Relaxed structures: P63/mmc TaS2(0001) on Pm-3m BaSnO3(110)

10 cells of TaS2(0001) on 4 of BaSnO3(110), with [1-100] along [1-10]; the film is strained by +1.4% and −0.7% in the plane and −0.4% along its normal. The learned potential PET-MAD placed the film on the substrate, for up to three pairs of terminations. DFT then relaxed up to 6 Å on each side of the interface, with the rest of the substrate held and the rest of the film rigid, and the same atoms of each slab alone.

The interface (28 Ba, 84 O, 40 S, 28 Sn and 20 Ta atoms), relaxed in r2SCAN+rVV10:
200
Lattice="0 5.8312 0 -16.4931 0 0 0 0 44.8" pbc="T T F"
O -14.431 4.471 7.075
O -10.307 4.471 7.075
O -6.184 4.471 7.075
O -2.061 4.471 7.075
Ba -12.369 5.684 8.084
Ba -8.245 5.684 8.084
Ba -4.122 5.684 8.084
Ba 0.001 5.684 8.084
O -12.369 2.621 8.228
O -8.245 2.621 8.228
O -4.122 2.621 8.228
O 0.001 2.621 8.228
Sn -14.43 2.974 8.325
Sn -10.307 2.974 8.325
Sn -6.183 2.974 8.325
Sn -2.06 2.974 8.325
O -14.431 1.304 9.523
O -10.308 1.304 9.523
O -6.185 1.304 9.523
O -2.061 1.304 9.523
O -14.435 4.23 9.896
O -10.312 4.23 9.896
O -6.188 4.23 9.896
O -2.065 4.23 9.896
O -12.37 0.017 11.155
O -8.247 0.017 11.155
O -4.124 0.017 11.155
O -0.001 0.017 11.155
Ba -12.372 2.889 11.206
Ba -8.249 2.889 11.206
Ba -4.126 2.889 11.206
Ba -0.003 2.889 11.206
Sn -14.432 5.826 11.159
Sn -10.309 5.826 11.159
Sn -6.185 5.826 11.159
Sn -2.062 5.826 11.159
O -14.431 1.458 12.628
O -10.308 1.458 12.628
O -6.185 1.458 12.628
O -2.062 1.458 12.628
O -14.431 4.373 12.628
O -10.308 4.373 12.628
O -6.185 4.373 12.628
O -2.062 4.373 12.628
Ba -12.37 0 14.085
Ba -8.246 0 14.085
Ba -4.123 0 14.085
Ba 0 0 14.085
Sn -14.431 2.916 14.085
O -12.37 2.916 14.085
Sn -10.308 2.916 14.085
O -8.246 2.916 14.085
Sn -6.185 2.916 14.085
O -4.123 2.916 14.085
Sn -2.062 2.916 14.085
O 0 2.916 14.085
O -14.431 1.458 15.543
O -10.308 1.458 15.543
O -6.185 1.458 15.543
O -2.062 1.458 15.543
O -14.431 4.373 15.543
O -10.308 4.373 15.543
O -6.185 4.373 15.543
O -2.062 4.373 15.543
Sn -14.431 0 17.001
O -12.37 0 17.001
Sn -10.308 0 17.001
O -8.246 0 17.001
Sn -6.185 0 17.001
O -4.123 0 17.001
Sn -2.062 0 17.001
O 0 0 17.001
Ba -12.37 2.916 17.001
Ba -8.246 2.916 17.001
Ba -4.123 2.916 17.001
Ba 0 2.916 17.001
O -14.431 1.458 18.459
O -10.308 1.458 18.459
O -6.185 1.458 18.459
O -2.062 1.458 18.459
O -14.431 4.373 18.459
O -10.308 4.373 18.459
O -6.185 4.373 18.459
O -2.062 4.373 18.459
Ba -12.37 0 19.917
Ba -8.246 0 19.917
Ba -4.123 0 19.917
Ba 0 0 19.917
Sn -14.431 2.916 19.917
O -12.37 2.916 19.917
Sn -10.308 2.916 19.917
O -8.246 2.916 19.917
Sn -6.185 2.916 19.917
O -4.123 2.916 19.917
Sn -2.062 2.916 19.917
O 0 2.916 19.917
O -14.431 1.458 21.375
O -10.308 1.458 21.375
O -6.185 1.458 21.375
O -2.062 1.458 21.375
O -14.431 4.373 21.375
O -10.308 4.373 21.375
O -6.185 4.373 21.375
O -2.062 4.373 21.375
O -16.48 0.035 22.84
O -12.383 0.035 22.84
Sn -10.334 0.004 22.832
Sn -2.036 0.004 22.832
Ba -16.491 2.905 22.792
Ba -12.372 2.905 22.792
Ba -8.234 2.892 22.838
Ba -4.136 2.892 22.838
Sn -14.431 5.82 22.85
O -8.267 5.795 22.85
Sn -6.185 5.801 22.818
O -4.103 5.795 22.85
O -14.431 4.144 23.983
O -6.185 1.397 24.249
O -10.301 1.426 24.336
O -2.069 1.426 24.336
O -10.348 4.435 24.346
O -2.022 4.435 24.347
O -6.185 4.354 24.36
O -14.431 1.331 24.518
Ba -8.206 0.018 25.663
Ba -4.164 0.018 25.663
O -12.343 2.837 25.738
O -8.36 2.811 25.722
O -4.009 2.811 25.722
O -0.026 2.837 25.738
Sn -14.431 3.04 25.676
Sn -10.342 2.962 25.715
Sn -2.027 2.962 25.715
Sn -6.185 2.857 25.84
Ba -12.364 0.032 25.919
Ba -0.005 0.032 25.919
O -14.431 4.733 26.587
O -9.994 4.553 27.219
O -2.376 4.553 27.219
O -6.185 4.74 27.213
S -14.431 1.532 28.534
S -7.817 1.487 28.605
S -4.551 1.487 28.605
S -11.1 1.554 28.584
S -1.269 1.554 28.584
S -16.106 4.416 28.733
S -12.756 4.416 28.733
S -9.623 4.46 28.795
S -6.184 4.521 28.795
S -2.746 4.46 28.795
Ta -16.064 0.577 30.171
Ta -12.797 0.577 30.171
Ta -9.493 0.661 30.216
Ta -6.184 0.663 30.247
Ta -2.875 0.661 30.216
Ta -14.431 3.407 30.226
Ta -7.845 3.35 30.173
Ta -4.524 3.35 30.173
Ta -11.206 3.368 30.285
Ta -1.162 3.368 30.285
S -6.184 4.446 31.647
S -9.478 4.457 31.649
S -2.891 4.457 31.649
S -14.431 1.493 31.729
S -11.165 1.462 31.785
S -7.849 1.537 31.798
S -4.52 1.537 31.798
S -1.203 1.462 31.785
S -16.05 4.469 31.765
S -12.811 4.47 31.765
S -16.082 2.511 34.695
S -12.784 2.511 34.695
S -9.485 2.511 34.695
S -6.186 2.511 34.695
S -2.888 2.511 34.695
S -14.433 5.426 34.695
S -11.134 5.426 34.695
S -7.836 5.426 34.695
S -4.537 5.426 34.695
S -1.238 5.426 34.695
Ta -16.084 0.571 36.238
Ta -12.786 0.571 36.238
Ta -9.487 0.571 36.238
Ta -6.188 0.571 36.238
Ta -2.89 0.571 36.238
Ta -14.435 3.486 36.238
Ta -11.136 3.486 36.238
Ta -7.838 3.486 36.238
Ta -4.539 3.486 36.238
Ta -1.24 3.486 36.238
S -16.086 2.505 37.795
S -12.788 2.505 37.795
S -9.489 2.505 37.795
S -6.191 2.505 37.795
S -2.892 2.505 37.795
S -14.437 5.42 37.795
S -11.139 5.42 37.795
S -7.84 5.42 37.795
S -4.541 5.42 37.795
S -1.243 5.42 37.795

The strained slab of P63/mmc TaS2(0001) alone (40 S and 20 Ta atoms), relaxed in r2SCAN+rVV10:
60
Lattice="0 5.8312 0 -16.4931 0 0 0 0 22.4" pbc="T T F"
S -14.454 1.54 6.617
S -11.156 1.54 6.617
S -7.857 1.54 6.617
S -4.558 1.539 6.617
S -1.26 1.54 6.616
S -16.104 4.455 6.617
S -12.805 4.455 6.617
S -9.506 4.455 6.617
S -6.208 4.455 6.617
S -2.909 4.455 6.617
Ta -16.104 0.563 8.169
Ta -12.805 0.562 8.169
Ta -9.506 0.561 8.17
Ta -6.208 0.561 8.17
Ta -2.91 0.562 8.17
Ta -14.455 3.476 8.169
Ta -11.156 3.477 8.169
Ta -7.857 3.478 8.17
Ta -4.558 3.477 8.17
Ta -1.259 3.476 8.17
S -14.454 1.539 9.715
S -11.156 1.539 9.715
S -7.857 1.539 9.716
S -4.558 1.539 9.716
S -1.26 1.539 9.716
S -16.104 4.455 9.715
S -12.805 4.455 9.715
S -9.507 4.455 9.715
S -6.208 4.455 9.716
S -2.909 4.455 9.716
S -16.108 2.498 12.684
S -12.809 2.498 12.684
S -9.51 2.498 12.684
S -6.212 2.498 12.684
S -2.913 2.498 12.684
S -14.458 5.414 12.684
S -11.16 5.414 12.684
S -7.861 5.414 12.684
S -4.562 5.414 12.684
S -1.264 5.414 12.684
Ta -16.11 0.558 14.227
Ta -12.811 0.558 14.227
Ta -9.512 0.558 14.227
Ta -6.214 0.558 14.227
Ta -2.915 0.558 14.227
Ta -14.46 3.474 14.227
Ta -11.162 3.474 14.227
Ta -7.863 3.474 14.227
Ta -4.564 3.474 14.227
Ta -1.266 3.474 14.227
S -16.112 2.492 15.784
S -12.813 2.492 15.784
S -9.514 2.492 15.784
S -6.216 2.492 15.784
S -2.917 2.492 15.784
S -14.462 5.408 15.784
S -11.164 5.408 15.784
S -7.865 5.408 15.784
S -4.567 5.408 15.784
S -1.268 5.408 15.784
